Relaxed surfaces of NaSi2N3 (Cmc21)

Miller indices refer to the conventional cell with roughly a = 9.5 Å, b = 5.5 Å, c = 4.9 Å. A slab's termination, or an adsorbate's site, needn't be the most stable one. Unless it was free, the lattice is the bulk crystal's, which may come from another functional.

A (110) slab (18 N, 6 Na and 12 Si atoms), relaxed in r2SCAN:
36
Lattice="4.8747 0 0 0 5.4656 0 0 0 27.5847" pbc="T T F"
Na 2.288 1.04 7.151
N 1.689 4.072 7.443
N 4.539 0.636 7.922
Si 0.189 4.55 7.904
N 4.121 3.334 8.639
Si 2.402 3.636 8.933
Si 4.854 1.8 9.103
N 1.685 2.068 9.433
N 2.191 4.762 10.183
Si 2.408 0.919 10.557
N 4.111 1.406 10.661
Na 4.677 4.49 10.791
N 1.665 1.222 12.136
Si 4.848 1.682 12.243
Na 2.272 3.57 12.241
N 4.64 3.26 12.761
N 4.096 0.504 13.325
Si 2.405 0.849 13.689
Si 4.843 4.476 13.896
N 1.658 4.821 14.26
N 2.203 2.065 14.824
Na 4.71 1.755 15.344
Si 2.41 3.643 15.342
N 4.103 4.103 15.448
Na 2.24 0.835 16.794
N 1.673 3.919 16.924
Si 4.846 4.406 17.027
N 4.629 0.563 17.401
N 4.123 3.257 18.151
Si 2.417 3.525 18.482
Si 4.84 1.689 18.652
N 1.684 1.99 18.945
Si 2.626 0.775 19.68
N 2.102 4.689 19.662
N 4.127 1.253 20.142
Na 4.725 4.284 20.433

A (010) slab (24 N, 8 Na and 16 Si atoms), relaxed in r2SCAN:
48
Lattice="4.8747 0 0 0 9.4531 0 0 0 24.422" pbc="T T F"
Na 0 0 6.743
N 4.092 2.094 7.392
N 4.092 7.359 7.392
Na 2.392 4.727 7.505
N 2.117 0 7.712
Si 2.649 1.549 7.922
Si 2.649 7.904 7.922
N 4.723 4.727 8.245
Si 4.825 3.098 8.581
Si 4.825 6.355 8.581
N 1.652 2.621 8.795
N 1.652 6.832 8.795
N 4.07 2.668 10.156
N 4.07 6.785 10.156
Si 2.389 3.124 10.349
Si 2.389 6.329 10.349
Na 2.163 0 10.432
N 2.167 4.727 10.736
N 4.564 0 10.983
Na 4.698 4.727 11.276
Si 4.796 1.608 11.353
Si 4.796 7.845 11.353
N 1.619 2.075 11.525
N 1.619 7.379 11.525
N 4.057 2.075 12.897
N 4.057 7.379 12.897
Si 2.358 1.608 13.069
Na 2.261 4.727 13.146
Si 2.358 7.845 13.069
N 2.127 0 13.439
N 4.604 4.727 13.686
Na 4.6 0 13.99
Si 4.827 3.124 14.073
Si 4.827 6.329 14.073
N 1.633 2.668 14.266
N 1.633 6.785 14.266
N 4.09 2.621 15.627
N 4.09 6.832 15.627
Si 2.387 3.098 15.841
Si 2.387 6.355 15.841
N 2.286 4.727 16.177
Si 0.212 1.549 16.5
Si 0.212 7.904 16.5
N 4.554 0 16.71
Na 4.829 4.727 16.917
N 1.654 2.094 17.03
N 1.654 7.359 17.03
Na 2.437 0 17.679
